Relaxed surfaces of Bi2Te3 (P21/m)

Miller indices refer to the conventional cell with roughly a = 7.5 Å, b = 4.3 Å, c = 11.5 Å, beta = 100.5°. A slab's termination, or an adsorbate's site, needn't be the most stable one. Unless it was free, the lattice is the bulk crystal's, which may come from another functional.

A (10-1) slab (8 Bi and 12 Te atoms), relaxed in RPBE:
20
Lattice="4.4724 0 0 0 12.7018 0 0 0 26.1794" pbc="T T F"
Te 3.354 9.467 7.278
Te 1.118 0.812 7.652
Bi 1.118 7.233 7.94
Te 3.354 4.979 8.175
Bi 1.118 10.902 9.237
Bi 3.354 1.782 9.563
Te 1.118 7.803 10.83
Bi 3.354 5.536 11.183
Te 3.354 11.946 11.181
Te 1.118 3.279 11.66
Te 3.354 5.974 14.519
Bi 1.118 3.717 14.996
Te 1.118 10.009 14.999
Te 3.354 1.45 15.35
Bi 1.118 7.471 16.616
Bi 3.354 11.053 16.942
Te 1.118 4.274 18.005
Bi 3.354 2.019 18.24
Te 3.354 8.441 18.527
Te 1.118 12.487 18.901

A (10-1) slab with H added as an adsorbate (16 Bi, 1 H and 24 Te atoms), relaxed in RPBE with the first 28 atoms held:
41
Lattice="8.9448 0 0 0 12.7018 0 0 0 26.1794" pbc="T T F"
Te 3.354 9.467 6.028
Te 7.827 9.467 6.028
Te 1.118 0.812 6.402
Te 5.59 0.812 6.402
Bi 1.118 7.233 6.69
Bi 5.59 7.233 6.69
Te 3.354 4.979 6.925
Te 7.827 4.979 6.925
Bi 1.118 10.902 7.987
Bi 5.59 10.902 7.987
Bi 3.354 1.782 8.313
Bi 7.827 1.782 8.313
Te 1.118 7.803 9.58
Te 5.59 7.803 9.58
Bi 3.354 5.536 9.933
Bi 7.827 5.536 9.933
Te 3.354 11.946 9.931
Te 7.827 11.946 9.931
Te 1.118 3.279 10.41
Te 5.59 3.279 10.41
Te 3.354 5.974 13.269
Te 7.827 5.974 13.269
Bi 1.118 3.717 13.746
Bi 5.59 3.717 13.746
Te 1.118 10.009 13.749
Te 5.59 10.009 13.749
Te 3.354 1.45 14.1
Te 7.827 1.45 14.1
Bi 1.12 7.416 15.381
Bi 5.593 7.41 15.351
Bi 3.431 10.999 15.605
Bi 7.754 10.997 15.601
Te 1.122 4.342 16.752
Te 5.593 4.387 16.794
Bi 3.474 2.158 16.974
Bi 7.717 2.164 16.974
Te 3.375 8.419 17.231
Te 7.813 8.419 17.23
Te 1.121 12.601 17.46
Te 5.593 12.589 17.611
H 1.131 12.232 19.101

A (10-1) slab with H added as an adsorbate (16 Bi, 1 H and 24 Te atoms), relaxed in RPBE with the first 28 atoms held:
41
Lattice="8.9448 0 0 0 12.7018 0 0 0 26.1794" pbc="T T F"
Te 3.354 9.467 6.028
Te 7.827 9.467 6.028
Te 1.118 0.812 6.402
Te 5.59 0.812 6.402
Bi 1.118 7.233 6.69
Bi 5.59 7.233 6.69
Te 3.354 4.979 6.925
Te 7.827 4.979 6.925
Bi 1.118 10.902 7.987
Bi 5.59 10.902 7.987
Bi 3.354 1.782 8.313
Bi 7.827 1.782 8.313
Te 1.118 7.803 9.58
Te 5.59 7.803 9.58
Bi 3.354 5.536 9.933
Bi 7.827 5.536 9.933
Te 3.354 11.946 9.931
Te 7.827 11.946 9.931
Te 1.118 3.279 10.41
Te 5.59 3.279 10.41
Te 3.354 5.974 13.269
Te 7.827 5.974 13.269
Bi 1.118 3.717 13.746
Bi 5.59 3.717 13.746
Te 1.118 10.009 13.749
Te 5.59 10.009 13.749
Te 3.354 1.45 14.1
Te 7.827 1.45 14.1
Bi 5.592 7.414 15.319
Bi 1.118 7.41 15.378
Bi 3.405 10.981 15.622
Bi 7.781 10.99 15.624
H 1.16 0.382 16.056
Te 1.119 4.332 16.749
Te 5.595 4.34 16.81
Bi 3.472 2.135 16.977
Bi 7.72 2.122 16.978
Te 3.377 8.401 17.228
Te 7.805 8.406 17.228
Te 1.114 12.49 17.638
Te 5.591 12.591 17.615
